Relaxed structures from a DFT study of these cases:
- the reaction O-H* + MoO2Cl2 → O-MoO2Cl* + HCl at a full inhibitor layer of butanethiol (bound by BuSH + OH* → C4H9S* + H2O; 2.7 per nm²), less one molecule per cell, on amorphous TiO2 with 4.1 OH per nm²
- MoO2Cl2 adsorbed on a full inhibitor layer of butanethiol (bound by BuSH + OH* → C4H9S* + H2O; 2.7 per nm²), less one molecule per cell, on amorphous TiO2 with 4.1 OH per nm²
- the reaction [C4H9S]* + MoO2Cl2 → Cl* + [C4H9S]MoO2Cl at a full inhibitor layer of butanethiol (bound by BuSH + OH* → C4H9S* + H2O; 2.7 per nm²), less one molecule per cell, on amorphous TiO2 with 4.1 OH per nm²
- the reaction O-H* + MoO2Cl2 → O-MoO2Cl* + HCl at a full inhibitor layer of butanethiol (bound by BuSH + OH* → C4H9S* + H2O; 2.7 per nm²) on amorphous TiO2 with 4.1 OH per nm²
- MoO2Cl2 adsorbed on a full inhibitor layer of butanethiol (bound by BuSH + OH* → C4H9S* + H2O; 2.7 per nm²) on amorphous TiO2 with 4.1 OH per nm²
- the reaction [C4H9S]* + MoO2Cl2 → Cl* + [C4H9S]MoO2Cl at a full inhibitor layer of butanethiol (bound by BuSH + OH* → C4H9S* + H2O; 2.7 per nm²) on amorphous TiO2 with 4.1 OH per nm²

They can include metastable forms and reference structures, such as a clean host or a free molecule. Learned potentials proposed many of the starting structures, and made any amorphous part.

A slab (C16Cl2H38MoO73S4Ti36), relaxed in r2SCAN+rVV10 with the first 47 atoms held:
170
Lattice="13 0 0 -6.5 11.2583 0 0 0 30" pbc="T T F"
O 7.145 3.862 6
O -3.152 5.491 6.403
O 4.19 3.112 6.476
O 3.922 0.177 6.751
Ti 8.773 4.061 6.781
O -2.293 8.465 6.923
O 9.6 2.466 7.042
Ti 5.65 3.967 7.07
Ti -2.344 6.75 7.475
Ti 3.905 1.723 7.724
O 5.365 5.664 7.66
Ti -2.189 10.043 7.885
O -0.652 6.258 7.987
Ti 9.406 1.253 8.396
O 8.118 4.448 8.43
O 4.618 8.38 8.356
O 4.009 11.092 8.418
O 5.609 2.754 8.466
O 7.615 0.843 8.588
O 2.293 1.978 8.579
O -0.467 9.516 8.633
O -3.709 9.711 8.83
Ti 5.281 6.845 9.042
O 4.681 0.531 9.054
O -3.212 6.684 9.059
O 7.301 7.459 9.077
O 1.489 4.777 9.332
O 6.505 10.214 9.357
Ti 4.756 9.804 9.48
Ti 6.247 1.338 9.596
Ti 8.244 5.801 9.605
Ti 0.101 5.889 9.558
Ti -5.105 9.102 9.731
O 9.809 2.031 9.945
O 3.756 6.204 9.909
Ti 1.299 1.832 10.098
Ti 0.307 9.35 10.187
O 2.165 9.78 10.227
O -0.526 1.768 10.281
O 6.402 5.481 10.282
O 0.693 7.411 10.531
Ti 2.87 4.807 10.566
O -1.097 5.112 10.661
O 4.293 3.589 10.766
O 5.373 8.192 10.752
O -0.17 11.157 10.923
O 1.778 0.325 10.963
O 6.79 2.588 11.094
Ti 10.991 1.409 11.193
O 8.923 5.065 11.166
O 4.392 10.729 11.247
O 1.795 3.082 11.329
O -1.36 8.974 11.32
O -4.412 8.717 11.431
Ti 5.786 4.27 11.454
Ti -2.434 4.955 11.847
Ti 2.688 10.096 11.957
O 10.699 3.054 12.15
O 1.956 5.47 12.103
O 8.831 0.722 12.198
O 4.633 5.626 12.315
Ti 1.508 7.276 12.312
Ti -2.862 8.574 12.302
Ti 5.072 7.542 12.379
O 3.136 8.17 12.351
O 0.949 9.4 12.419
O -2.393 6.767 12.552
Ti -0.718 10.422 12.644
Ti 2.202 0.137 12.741
Ti 7.512 1.841 12.665
O -2.677 10.54 12.79
O 6.802 6.977 12.981
O 11.955 1.175 13.089
Ti 1.838 3.464 13.201
O 6.17 3.95 13.371
O 5.555 9.024 13.44
O 6.285 0.753 13.457
O 2.311 1.722 13.546
O -5.501 10.406 13.659
O -2.179 4.753 13.814
O 0.556 7.03 13.797
Ti -1.501 2.971 13.87
O 0.239 3.545 13.967
Ti 7.35 8.354 13.992
Ti 5.472 10.831 13.976
O 8.298 2.759 14.072
Ti 4.66 5.071 14.143
O -3.71 8.188 14.052
O -0.975 9.235 14.134
O 3.578 10.466 14.068
O 3.08 4.208 14.339
Ti -2.869 6.439 14.424
O 4.261 6.821 14.508
H 7.248 0.381 14.799
O 8.584 5.667 14.93
Ti 7.379 4.328 14.981
Ti -0.07 8.12 15.154
O 10.641 2.279 15.294
O 7.999 0.409 15.432
H 1.933 5.414 15.531
O 5.857 5.138 15.598
O 6.807 7.944 15.641
O 1.463 9.005 15.59
O -1.636 6.902 15.704
H -2.6 9.655 15.745
Ti 2.881 10.077 15.733
Ti 8.925 2.015 15.831
H 1.397 1.127 15.948
H -0.02 2.184 16.033
Ti 5.101 7.393 16.08
S 5.909 11.08 16.217
O 4.1 8.862 16.367
C 0.454 1.306 16.468
O 7.921 3.35 16.458
H 2.885 2.687 16.573
Cl 1.476 6.016 16.592
C -2.536 9.854 16.812
H -2.28 10.911 16.945
H -4.619 10.107 17.016
Cl -1.786 4.401 17.216
H -4.109 8.475 17.308
S -1.03 9.002 17.474
C -3.836 9.515 17.509
S 9.601 0.442 17.679
C 2.909 2.693 17.666
H 0.747 11.173 17.679
Mo -1.61 6.628 17.847
H 0.988 3.641 17.922
C 0.649 1.519 17.964
H 3.441 1.795 17.995
H 3.5 3.561 17.968
S 4.829 6.295 18.081
C 1.51 2.745 18.268
H 1.105 0.627 18.399
H -0.333 1.634 18.433
C 7.955 0.18 18.466
H 3.016 7.837 18.451
H 7.448 2.268 18.607
O -3.038 6.83 18.71
H 5.403 0.834 18.93
O -0.335 6.533 18.951
C -3.873 9.771 19.008
C 3.707 7.32 19.117
H 6.957 9.821 19.129
H 1.57 10.565 19.112
C 7.453 1.382 19.249
H -3.699 10.837 19.202
H 1.585 2.841 19.356
H 7.67 8.247 19.475
H -3.051 9.237 19.494
H 2.408 5.67 19.566
H 4.317 8.07 19.628
C -5.198 9.322 19.612
H 5.43 3.213 19.727
C 6.039 1.138 19.77
H 8.132 1.601 20.079
C 2.956 6.447 20.111
C 5.448 2.377 20.429
H 6.038 0.294 20.469
H 2.193 7.07 20.594
H 4.638 5.24 20.682
H -5.245 9.536 20.681
H 4.426 2.201 20.768
C 3.843 5.81 21.172
H 6.039 2.683 21.296
H 2.576 4.095 21.547
H 4.342 6.599 21.746
C 3.06 4.899 22.106
H 2.275 5.451 22.629
H 3.705 4.441 22.857

A slab (C16ClH37MoO73S4Ti36), relaxed in r2SCAN+rVV10 with the first 47 atoms held:
168
Lattice="13 0 0 -6.5 11.2583 0 0 0 30" pbc="T T F"
O 7.145 3.862 6
O -3.152 5.491 6.403
O 4.19 3.112 6.476
O 3.922 0.177 6.751
Ti 8.773 4.061 6.781
O -2.293 8.465 6.923
O 9.6 2.466 7.042
Ti 5.65 3.967 7.07
Ti -2.344 6.75 7.475
Ti 3.905 1.723 7.724
O 5.365 5.664 7.66
Ti -2.189 10.043 7.885
O -0.652 6.258 7.987
Ti 9.406 1.253 8.396
O 8.118 4.448 8.43
O 4.618 8.38 8.356
O 4.009 11.092 8.418
O 5.609 2.754 8.466
O 7.615 0.843 8.588
O 2.293 1.978 8.579
O -0.467 9.516 8.633
O -3.709 9.711 8.83
Ti 5.281 6.845 9.042
O 4.681 0.531 9.054
O -3.212 6.684 9.059
O 7.301 7.459 9.077
O 1.489 4.777 9.332
O 6.505 10.214 9.357
Ti 4.756 9.804 9.48
Ti 6.247 1.338 9.596
Ti 8.244 5.801 9.605
Ti 0.101 5.889 9.558
Ti -5.105 9.102 9.731
O 9.809 2.031 9.945
O 3.756 6.204 9.909
Ti 1.299 1.832 10.098
Ti 0.307 9.35 10.187
O 2.165 9.78 10.227
O -0.526 1.768 10.281
O 6.402 5.481 10.282
O 0.693 7.411 10.531
Ti 2.87 4.807 10.566
O -1.097 5.112 10.661
O 4.293 3.589 10.766
O 5.373 8.192 10.752
O -0.17 11.157 10.923
O 1.778 0.325 10.963
O 6.798 2.583 11.092
Ti 10.988 1.439 11.212
O 8.932 5.085 11.173
O 1.797 3.086 11.325
O -1.372 8.985 11.311
O 4.394 10.742 11.261
Ti 5.796 4.257 11.441
O -4.398 8.759 11.433
Ti -2.43 4.989 11.869
Ti 2.679 10.128 11.951
O 1.971 5.473 12.097
O 8.821 0.743 12.192
O 10.706 3.094 12.162
O 4.648 5.602 12.309
Ti 1.553 7.276 12.258
O 3.146 8.168 12.31
Ti -2.855 8.607 12.332
Ti 5.065 7.512 12.363
O 0.96 9.383 12.429
O -2.411 6.798 12.586
Ti 2.153 0.088 12.737
Ti 7.498 1.856 12.682
Ti -0.722 10.39 12.673
O -2.693 10.57 12.801
O 6.795 6.976 12.978
O 11.854 1.186 13.146
Ti 1.82 3.438 13.194
O 6.214 3.927 13.352
O 6.296 0.742 13.467
O 2.199 1.676 13.525
O 5.48 8.978 13.467
O -5.591 10.383 13.653
O 0.604 6.953 13.764
Ti -1.526 3.019 13.916
O -2.204 4.797 13.854
O 0.212 3.562 13.976
Ti 7.278 8.335 14.035
Ti 5.402 10.797 13.96
O 8.339 2.754 14.094
Ti 4.661 5.014 14.13
O -3.787 8.212 14.07
O -1.044 9.143 14.053
O 3.5 10.435 14.07
O 3.167 4.043 14.256
Ti -2.925 6.503 14.457
O 4.197 6.766 14.483
H 7.244 0.431 14.794
Ti 7.38 4.32 14.989
O 8.535 5.689 14.961
Ti -0.057 7.965 15.056
H 0.543 1.686 15.315
O 7.987 0.449 15.438
O 10.686 2.434 15.439
O 5.827 5.062 15.598
O 1.271 9.078 15.641
O -1.728 7.087 15.7
O 6.684 7.88 15.661
Ti 2.753 10.073 15.728
Ti 8.953 2.044 15.85
Ti 4.95 7.373 16.053
H 1.561 0.549 16.167
C 0.607 1.079 16.215
S 5.829 11.029 16.204
H -2.411 9.294 16.251
H 3.223 2.038 16.45
O 3.96 8.846 16.366
O 7.947 3.36 16.487
H 1.4 3.724 16.592
O 0.549 6.716 16.666
H -4.763 9.532 16.81
C -2.693 9.494 17.283
C 3.004 2.534 17.399
C 1.572 3.058 17.445
H -4.221 7.987 17.415
C 0.509 1.954 17.455
H -0.489 2.396 17.501
H 3.718 3.351 17.513
H -2.548 10.56 17.484
Cl -2.278 4.85 17.638
C -4.123 9.067 17.568
H 0.656 11.191 17.648
S 9.53 0.404 17.697
Mo -0.812 6.591 17.76
S 4.501 6.148 17.948
H 3.179 1.818 18.21
H 0.622 1.331 18.349
H 1.439 3.67 18.344
C 7.857 0.181 18.448
H 2.558 7.468 18.449
S -1.512 8.687 18.436
H 6.256 9.369 18.48
H 7.38 2.276 18.571
H 5.31 0.893 18.922
C 3.457 7.22 19.016
C -4.628 9.455 18.953
H 6.903 7.869 19.148
H -4.586 10.547 19.051
H 1.442 10.566 19.099
C 7.374 1.397 19.221
O -0.102 6.28 19.248
H 4.005 8.143 19.22
C 6.956 8.959 19.214
H 5.355 3.268 19.7
H -3.953 9.053 19.715
C 5.959 1.187 19.756
H 8.061 1.612 20.046
H 2.603 5.552 20.065
H 6.611 9.255 20.207
C 3.107 6.494 20.307
C 5.397 2.441 20.413
H 5.95 0.349 20.462
H 5.053 5.652 20.649
H 4.385 2.273 20.789
H 2.371 7.102 20.846
C 4.304 6.222 21.208
H 6.017 2.757 21.255
H 4.779 7.175 21.472
H 3.465 4.502 22.221
C 3.918 5.465 22.471
H 4.785 5.271 23.104
H 3.191 6.027 23.062

A slab (C16H38O71S4Ti36), relaxed in r2SCAN+rVV10 with the first 47 atoms held:
165
Lattice="13 0 0 -6.5 11.2583 0 0 0 30" pbc="T T F"
O 7.145 3.862 6
O -3.152 5.491 6.403
O 4.19 3.112 6.476
O 3.922 0.177 6.751
Ti 8.773 4.061 6.781
O -2.293 8.465 6.923
O 9.6 2.466 7.042
Ti 5.65 3.967 7.07
Ti -2.344 6.75 7.475
Ti 3.905 1.723 7.724
O 5.365 5.664 7.66
Ti -2.189 10.043 7.885
O -0.652 6.258 7.987
Ti 9.406 1.253 8.396
O 8.118 4.448 8.43
O 4.618 8.38 8.356
O 4.009 11.092 8.418
O 5.609 2.754 8.466
O 7.615 0.843 8.588
O 2.293 1.978 8.579
O -0.467 9.516 8.633
O -3.709 9.711 8.83
Ti 5.281 6.845 9.042
O 4.681 0.531 9.054
O -3.212 6.684 9.059
O 7.301 7.459 9.077
O 1.489 4.777 9.332
O 6.505 10.214 9.357
Ti 4.756 9.804 9.48
Ti 6.247 1.338 9.596
Ti 8.244 5.801 9.605
Ti 0.101 5.889 9.558
Ti -5.105 9.102 9.731
O 9.809 2.031 9.945
O 3.756 6.204 9.909
Ti 1.299 1.832 10.098
Ti 0.307 9.35 10.187
O 2.165 9.78 10.227
O -0.526 1.768 10.281
O 6.402 5.481 10.282
O 0.693 7.411 10.531
Ti 2.87 4.807 10.566
O -1.097 5.112 10.661
O 4.293 3.589 10.766
O 5.373 8.192 10.752
O -0.17 11.157 10.923
O 1.778 0.325 10.963
O 6.789 2.581 11.093
Ti 10.986 1.415 11.196
O 8.905 5.056 11.164
O 1.806 3.091 11.326
O -1.356 8.977 11.312
O 4.388 10.721 11.251
Ti 5.796 4.261 11.446
O -4.415 8.746 11.437
Ti -2.444 4.945 11.834
Ti 2.683 10.127 11.956
O 1.94 5.516 12.101
O 8.816 0.722 12.192
O 10.695 3.049 12.154
O 4.637 5.608 12.307
Ti 1.536 7.311 12.286
O 3.139 8.151 12.312
Ti -2.855 8.575 12.301
Ti 5.083 7.522 12.374
O 0.955 9.351 12.447
O -2.397 6.772 12.51
Ti 2.165 0.065 12.735
Ti 7.49 1.844 12.683
Ti -0.729 10.412 12.66
O -2.688 10.561 12.749
O 6.805 6.946 12.972
O 11.877 1.163 13.1
Ti 1.859 3.402 13.201
O 6.211 3.94 13.355
O 6.284 0.749 13.469
O 2.212 1.652 13.524
O 5.539 8.989 13.456
O -5.534 10.342 13.695
O -2.153 4.761 13.773
Ti -1.484 2.981 13.888
O 0.247 3.608 13.946
O 0.611 6.952 13.92
H 0.351 6.026 14.049
O -3.724 8.187 14.044
Ti 7.344 8.308 14.006
Ti 5.479 10.814 13.978
O 8.308 2.723 14.1
Ti 4.686 5.035 14.13
O -1.048 9.261 14.1
O 3.557 10.443 14.061
O 3.188 4.059 14.257
Ti -2.842 6.453 14.401
O 4.232 6.798 14.476
H 7.241 0.369 14.877
Ti 7.412 4.321 14.993
O 8.611 5.634 14.965
O 10.645 2.494 15.386
Ti -0.275 8.276 15.371
O 8.005 0.387 15.489
O -1.542 6.862 15.517
O 5.886 5.141 15.58
O 1.451 8.932 15.63
O 6.778 7.908 15.657
Ti 2.845 10.038 15.716
H 2.192 1.225 15.806
Ti 8.945 2.021 15.858
Ti 5.035 7.362 16.042
S 12.459 0.378 16.052
H -3.451 10.986 16.122
H 4.574 1.692 16.258
O 4.143 8.886 16.345
H 0.38 4.096 16.36
O 7.946 3.336 16.496
C 2.701 0.66 16.589
H 1.748 6.26 16.644
H -3.204 8.531 16.726
H -5.559 9.813 16.657
C 3.902 1.452 17.086
C -5.944 10.693 17.168
C 0.163 4.167 17.428
S -0.971 9.158 17.408
H -0.744 4.767 17.54
S 9.721 0.422 17.642
H 3.6 2.394 17.55
H 8.362 6.642 17.556
C 1.687 0.325 17.673
C 1.589 6.23 17.732
C -2.684 8.58 17.686
H 4.477 0.878 17.817
H -0.061 3.16 17.783
S 4.376 6.154 17.908
H -2.161 6.515 17.86
H 0.696 6.834 17.947
H 0.896 11.018 17.873
H 2.241 4.202 18.004
H 6.402 10.356 17.976
H 1.278 1.246 18.102
C 1.335 4.794 18.17
H 2.805 7.965 18.207
H -3.156 9.367 18.274
C 2.774 6.896 18.419
C -2.755 7.245 18.413
H -4.327 11.052 18.501
C 8.154 0.128 18.567
H 7.351 2.121 18.57
C 8.808 6.735 18.553
H 8.838 5.723 18.968
H 7.798 8.612 18.997
C 7.644 1.359 19.298
H 1.149 4.782 19.251
H 1.882 10.58 19.269
H -2.295 7.349 19.402
C 7.925 7.616 19.428
H 2.709 6.763 19.502
H 6.93 7.184 19.542
H 5.724 0.443 19.602
H 8.446 1.798 19.902
H 5.42 2.913 19.936
C 6.448 1.022 20.185
H 8.36 7.741 20.424
C 5.781 2.272 20.743
H 6.772 0.367 21.001
H 6.483 2.858 21.341
H 4.929 2.021 21.379

A slab (C16Cl2H38MoO73S4Ti36), relaxed in r2SCAN+rVV10 with the first 47 atoms held:
170
Lattice="13 0 0 -6.5 11.2583 0 0 0 30" pbc="T T F"
O 7.145 3.862 6
O -3.152 5.491 6.403
O 4.19 3.112 6.476
O 3.922 0.177 6.751
Ti 8.773 4.061 6.781
O -2.293 8.465 6.923
O 9.6 2.466 7.042
Ti 5.65 3.967 7.07
Ti -2.344 6.75 7.475
Ti 3.905 1.723 7.724
O 5.365 5.664 7.66
Ti -2.189 10.043 7.885
O -0.652 6.258 7.987
Ti 9.406 1.253 8.396
O 8.118 4.448 8.43
O 4.618 8.38 8.356
O 4.009 11.092 8.418
O 5.609 2.754 8.466
O 7.615 0.843 8.588
O 2.293 1.978 8.579
O -0.467 9.516 8.633
O -3.709 9.711 8.83
Ti 5.281 6.845 9.042
O 4.681 0.531 9.054
O -3.212 6.684 9.059
O 7.301 7.459 9.077
O 1.489 4.777 9.332
O 6.505 10.214 9.357
Ti 4.756 9.804 9.48
Ti 6.247 1.338 9.596
Ti 8.244 5.801 9.605
Ti 0.101 5.889 9.558
Ti -5.105 9.102 9.731
O 9.809 2.031 9.945
O 3.756 6.204 9.909
Ti 1.299 1.832 10.098
Ti 0.307 9.35 10.187
O 2.165 9.78 10.227
O -0.526 1.768 10.281
O 6.402 5.481 10.282
O 0.693 7.411 10.531
Ti 2.87 4.807 10.566
O -1.097 5.112 10.661
O 4.293 3.589 10.766
O 5.373 8.192 10.752
O -0.17 11.157 10.923
O 1.778 0.325 10.963
O 6.786 2.571 11.123
Ti 10.994 1.409 11.207
O 8.909 5.047 11.159
O 4.373 10.72 11.239
O 1.799 3.096 11.33
O -1.348 8.963 11.296
O -4.41 8.738 11.433
Ti 5.796 4.27 11.454
Ti -2.441 4.93 11.837
Ti 2.68 10.093 11.905
O 1.961 5.526 12.102
O 10.698 3.035 12.165
O 8.85 0.665 12.279
O 4.664 5.648 12.313
Ti 1.537 7.318 12.275
Ti -2.843 8.567 12.284
Ti 5.113 7.588 12.408
O 3.143 8.191 12.36
O 0.947 9.336 12.419
O -2.402 6.761 12.501
Ti 2.205 0.111 12.735
Ti 7.508 1.804 12.699
Ti -0.722 10.411 12.673
O -2.668 10.563 12.721
O 6.828 7.017 12.939
O 11.905 1.152 13.12
Ti 1.889 3.428 13.207
O 6.208 3.975 13.387
O 5.562 9.104 13.433
O 6.307 0.724 13.499
O 2.292 1.693 13.539
O -5.448 10.376 13.712
O -2.118 4.76 13.772
O 0.534 6.934 13.837
Ti -1.442 2.955 13.889
H 0.224 6.017 13.926
O 0.285 3.62 13.958
O -3.692 8.185 14.035
Ti 7.391 8.382 13.962
O 8.291 2.691 14.112
Ti 4.718 5.077 14.125
O -1.038 9.282 14.113
Ti 5.543 10.879 14.156
O 3.198 4.144 14.269
Ti -2.831 6.442 14.396
O 4.353 6.871 14.496
O 3.753 10.61 14.604
Ti 7.417 4.301 15.024
O 8.617 5.601 14.951
H 7.241 0.258 15.079
Ti -0.236 8.27 15.349
O 10.692 2.454 15.367
O -1.534 6.876 15.507
O 1.521 8.911 15.458
O 5.889 5.175 15.632
O 6.836 7.943 15.6
O 7.98 0.332 15.709
H 1.735 6.184 15.732
H 3.575 0.624 15.86
Ti 8.982 1.983 15.871
H -4.693 10.228 16.01
H 2.45 1.948 16.071
Ti 5.189 7.276 16.092
Ti 2.823 9.977 16.074
S -0.131 0.415 16.159
O 7.986 3.318 16.501
O 4.319 8.786 16.51
C 3.109 1.268 16.617
H -0.102 4.819 16.591
H 4.746 2.7 16.664
H 1.386 3.894 16.68
C 1.607 6.039 16.805
C -5.199 10.742 16.829
C 0.861 4.75 17.116
H -3.07 8.288 17.097
H 1.071 6.894 17.235
C 4.191 2.051 17.346
S -0.817 9.127 17.427
S 3.305 6.034 17.503
H -5.623 9.99 17.499
C 2.28 0.4 17.552
S 9.882 0.689 17.718
H 4.907 1.374 17.821
H -1.705 6.338 17.893
C -2.396 8.36 17.954
O 2.343 9.133 18.021
H 3.766 2.693 18.124
H -3.545 11.015 18.129
H 7.518 0.535 18.245
H 8.805 6.284 18.248
H 1.748 1.021 18.281
H -0.205 2.512 18.334
H -1.424 3.772 18.402
Cl 5.851 6.955 18.447
C 0.603 4.515 18.6
C -2.191 7.002 18.61
H -2.83 9.066 18.663
C 8.417 0.736 18.833
H 8.297 2.884 18.838
C -0.466 3.453 18.824
Mo 3.571 8.143 18.77
H 1.537 4.225 19.092
H 0.294 5.457 19.066
C -3.5 6.372 19.092
H 9.714 5.349 19.417
H -1.506 7.118 19.457
H 2.047 11.166 19.531
C 8.33 2.067 19.564
Cl 4.989 9.742 19.611
H 6.208 1.895 19.855
H -0.618 3.251 19.886
H -4.511 8.12 19.922
H 9.232 2.215 20.166
C 8.841 7.135 20.235
O 2.877 7.586 20.185
H 6.807 4.284 20.255
C 7.091 2.148 20.451
H 7.975 6.596 20.622
C 6.919 3.539 21.047
H -3.456 7.276 21.061
H 7.153 1.399 21.247
H 7.787 3.822 21.649
H 6.038 3.594 21.687

A slab (C12ClH29O71S3Ti36), relaxed in r2SCAN+rVV10 with the first 47 atoms held:
152
Lattice="13 0 0 -6.5 11.2583 0 0 0 30" pbc="T T F"
O 7.145 3.862 6
O -3.152 5.491 6.403
O 4.19 3.112 6.476
O 3.922 0.177 6.751
Ti 8.773 4.061 6.781
O -2.293 8.465 6.923
O 9.6 2.466 7.042
Ti 5.65 3.967 7.07
Ti -2.344 6.75 7.475
Ti 3.905 1.723 7.724
O 5.365 5.664 7.66
Ti -2.189 10.043 7.885
O -0.652 6.258 7.987
Ti 9.406 1.253 8.396
O 8.118 4.448 8.43
O 4.618 8.38 8.356
O 4.009 11.092 8.418
O 5.609 2.754 8.466
O 7.615 0.843 8.588
O 2.293 1.978 8.579
O -0.467 9.516 8.633
O -3.709 9.711 8.83
Ti 5.281 6.845 9.042
O 4.681 0.531 9.054
O -3.212 6.684 9.059
O 7.301 7.459 9.077
O 1.489 4.777 9.332
O 6.505 10.214 9.357
Ti 4.756 9.804 9.48
Ti 6.247 1.338 9.596
Ti 8.244 5.801 9.605
Ti 0.101 5.889 9.558
Ti -5.105 9.102 9.731
O 9.809 2.031 9.945
O 3.756 6.204 9.909
Ti 1.299 1.832 10.098
Ti 0.307 9.35 10.187
O 2.165 9.78 10.227
O -0.526 1.768 10.281
O 6.402 5.481 10.282
O 0.693 7.411 10.531
Ti 2.87 4.807 10.566
O -1.097 5.112 10.661
O 4.293 3.589 10.766
O 5.373 8.192 10.752
O -0.17 11.157 10.923
O 1.778 0.325 10.963
O 6.788 2.582 11.084
Ti 10.988 1.412 11.195
O 8.908 5.048 11.159
O 1.806 3.083 11.34
O -1.354 8.969 11.322
O 4.388 10.716 11.254
Ti 5.799 4.262 11.445
O -4.411 8.731 11.43
Ti -2.445 4.935 11.836
Ti 2.677 10.132 11.954
O 1.947 5.519 12.098
O 8.808 0.718 12.187
O 10.7 3.046 12.153
O 4.65 5.618 12.329
Ti 1.533 7.308 12.287
O 3.143 8.149 12.34
Ti -2.859 8.565 12.306
Ti 5.078 7.527 12.369
O 0.956 9.35 12.446
O -2.406 6.763 12.517
Ti 2.165 0.07 12.73
Ti 7.481 1.848 12.681
Ti -0.734 10.406 12.664
O -2.694 10.557 12.749
O 6.807 6.949 12.979
O 11.894 1.17 13.07
Ti 1.864 3.383 13.216
O 6.244 3.93 13.337
O 6.278 0.752 13.463
O 5.528 8.981 13.465
O 2.198 1.634 13.564
O -5.547 10.328 13.651
O -2.169 4.744 13.781
Ti -1.466 2.966 13.888
O 0.581 6.936 13.896
O 0.254 3.623 13.965
H 0.322 6.008 14.016
O -3.738 8.183 14.046
Ti 7.333 8.306 14.01
Ti 5.486 10.822 13.963
O 8.316 2.691 14.11
Ti 4.716 5.011 14.145
O -1.047 9.277 14.114
O 3.576 10.482 14.087
O 3.216 4.037 14.241
Ti -2.863 6.435 14.404
O 4.267 6.757 14.588
H 7.234 0.352 14.87
Ti 7.43 4.274 15.013
O 8.585 5.629 14.98
O 10.671 2.434 15.373
Ti -0.279 8.258 15.365
O 7.993 0.355 15.488
O -1.557 6.854 15.505
O 5.874 5.003 15.613
O 1.464 8.877 15.597
O 6.763 7.924 15.678
Ti 2.83 10.012 15.714
Ti 8.969 1.974 15.855
S 12.591 0.36 16.021
H -4.816 10.425 15.997
H 3.149 1.179 16.121
Ti 5.065 7.389 16.118
H 1.755 2.223 16.3
O 4.166 8.909 16.333
O 8.001 3.299 16.511
H -3.174 8.537 16.769
C -5.462 10.809 16.791
C 2.496 1.648 16.866
H 3.799 3.363 17.167
S -0.914 9.09 17.433
H 7.163 9.964 17.37
S 9.732 0.381 17.631
C 1.785 0.558 17.658
H 8.283 6.771 17.684
C -2.641 8.559 17.724
C 3.309 2.581 17.751
H 0.868 11.124 17.822
H -2.221 6.465 17.853
Cl 4.732 6.405 18.101
H 2.525 -0.001 18.243
H 4.087 2.032 18.289
H -3.082 9.354 18.327
H 1.094 1.004 18.382
C -2.747 7.221 18.439
C 8.148 0.127 18.539
H 2.678 3.074 18.495
H 7.591 2.198 18.698
C 8.797 6.797 18.652
H 8.787 5.769 19.027
H 7.945 8.716 19.247
H 1.816 10.515 19.177
H 5.682 0.701 19.405
C 7.732 1.337 19.358
H -2.233 7.29 19.404
C 8.034 7.692 19.62
H 7.022 7.321 19.784
C 6.432 1.068 20.113
H 8.527 1.607 20.061
H 5.728 3.118 20.103
H -4.46 7.739 20.588
H 6.588 0.26 20.835
C 5.914 2.314 20.819
H 4.981 2.114 21.348
H 6.639 2.682 21.549

A molecule (C4ClH9MoO2S), relaxed in r2SCAN+rVV10:
18
C4ClH9MoO2S
C -1.983 -1.249 1.419
C -0.865 -0.449 0.766
C -0.956 -0.474 -0.754
C 0.116 0.344 -1.455
S 1.793 -0.401 -1.247
H -2.963 -0.85 1.149
H -1.952 -2.294 1.105
H -1.902 -1.226 2.506
H 0.105 -0.847 1.076
H -0.892 0.589 1.111
H -0.919 -1.507 -1.115
H -1.925 -0.069 -1.07
H 0.126 1.374 -1.091
H -0.038 0.376 -2.534
Mo 2.846 1.276 -0.095
O 4.214 0.589 0.604
O 1.798 1.832 1.106
Cl 3.396 2.985 -1.483
